Relaxed structures: LaH2I

Sheets with different numbers of (0001) layers were taken from layered LaH2I, stacked as in the bulk. Indices refer to the conventional cell of the ordered crystal (R-3m). Each sheet stands free in vacuum, and its atoms and in-plane lattice relaxed.

LaH2I (R-3m), relaxed in HSE06+D3 (VASP):
{"group": "R-3m", "cell": {"a": 4.087, "c": 34.514}, "sites": [["H", "6c", 0, 0, 0.1872], ["H", "6c", 0, 0, 0.4559], ["I", "6c", 0, 0, 0.2805], ["La", "6c", 0, 0, 0.1171]]}

LaH2I (R-3m), relaxed in rVV10 (our DFT code):
{"group": "R-3m", "cell": {"a": 4.132, "c": 34.072}, "sites": [["H", "6c", 0, 0, 0.1877], ["H", "6c", 0, 0, 0.4546], ["I", "6c", 0, 0, 0.284], ["La", "6c", 0, 0, 0.1159]]}

A sheet of LaH2I (R-3m), 1 layer, relaxed in HSE06+D3 (VASP):
8
Lattice="4.0891 0 0 -2.0445 3.5412 0 0 0 20.9969" pbc="T T F"
I 2.045 1.18 6.561
La 0 0 8.787
H 0 2.361 8.976
H 2.045 1.18 9.788
H 0 0 11.209
H 0 2.361 12.021
La 2.045 1.18 12.21
I 0 0 14.435

A sheet of LaH2I (R-3m), 1 layer, relaxed in rVV10 (our DFT code):
8
Lattice="4.1314 0 0 -2.0657 3.5779 0 0 0 20.9969" pbc="T T F"
I 2.066 1.193 6.496
La 0 0 8.769
H 0 2.385 8.954
H 2.066 1.193 9.782
H 0 0 11.214
H 0 2.385 12.042
La 2.066 1.193 12.228
I 0 0 14.501

A sheet of LaH2I (R-3m), 1 layer, relaxed in r2SCAN+D3(BJ) (our DFT code):
8
Lattice="4.1059 0 0 -2.0529 3.5558 0 0 0 20.9969" pbc="T T F"
I 2.053 1.185 6.542
La 0 0 8.781
H 0 2.371 8.973
H 2.053 1.185 9.787
H 0 0 11.21
H 0 2.371 12.024
La 2.053 1.185 12.216
I 0 0 14.455

A sheet of LaH2I (R-3m), 1 layer, relaxed in r2SCAN+rVV10 (VASP):
8
Lattice="4.1047 0 0 -2.0523 3.5548 0 0 0 20.9969" pbc="T T F"
I 2.052 1.185 6.541
La 0 0 8.782
H 0 2.37 8.974
H 2.052 1.185 9.786
H 0 0 11.211
H 0 2.37 12.023
La 2.052 1.185 12.215
I 0 0 14.456

A sheet of LaH2I (R-3m), 2 layers, relaxed in HSE06+D3 (VASP):
16
Lattice="4.0879 0 0 -2.044 3.5402 0 0 0 32.3545" pbc="T T F"
I 2.044 1.18 6.516
La 0 0 8.741
H 0 2.36 8.933
H 2.044 1.18 9.74
H 0 0 11.16
H 0 2.36 11.974
La 2.044 1.18 12.16
I 0 0 14.378
I 0 2.36 17.976
La 2.044 1.18 20.195
H 0 0 20.38
H 0 2.36 21.194
H 2.044 1.18 22.614
H 0 0 23.422
La 0 2.36 23.613
I 2.044 1.18 25.839

A sheet of LaH2I (R-3m), 2 layers, relaxed in rVV10 (our DFT code):
16
Lattice="4.1317 0 0 -2.0658 3.5781 0 0 0 32.3545" pbc="T T F"
I 2.066 1.193 6.493
La 0 0 8.766
H 0 2.385 8.952
H 2.066 1.193 9.779
H 0 0 11.21
H 0 2.385 12.043
La 2.066 1.193 12.224
I 0 0 14.495
I 0 2.385 17.86
La 2.066 1.193 20.13
H 0 0 20.312
H 0 2.385 21.144
H 2.066 1.193 22.575
H 0 0 23.402
La 0 2.385 23.589
I 2.066 1.193 25.861

A sheet of LaH2I (R-3m), 2 layers, relaxed in r2SCAN+D3(BJ) (our DFT code):
16
Lattice="4.1042 0 0 -2.0521 3.5543 0 0 0 32.3545" pbc="T T F"
I 2.052 1.185 6.531
La 0 0 8.771
H 0 2.37 8.965
H 2.052 1.185 9.776
H 0 0 11.198
H 0 2.37 12.014
La 2.052 1.185 12.203
I 0 0 14.439
I 0 2.37 17.916
La 2.052 1.185 20.151
H 0 0 20.34
H 0 2.37 21.157
H 2.052 1.185 22.579
H 0 0 23.389
La 0 2.37 23.584
I 2.052 1.185 25.824

A sheet of LaH2I (R-3m), 2 layers, relaxed in r2SCAN+rVV10 (VASP):
16
Lattice="4.1039 0 0 -2.052 3.5541 0 0 0 32.3545" pbc="T T F"
I 2.052 1.185 6.513
La 0 0 8.753
H 0 2.369 8.946
H 2.052 1.185 9.759
H 0 0 11.183
H 0 2.369 12
La 2.052 1.185 12.189
I 0 0 14.429
I 0 2.369 17.925
La 2.052 1.185 20.166
H 0 0 20.355
H 0 2.369 21.172
H 2.052 1.185 22.595
H 0 0 23.408
La 0 2.369 23.601
I 2.052 1.185 25.841
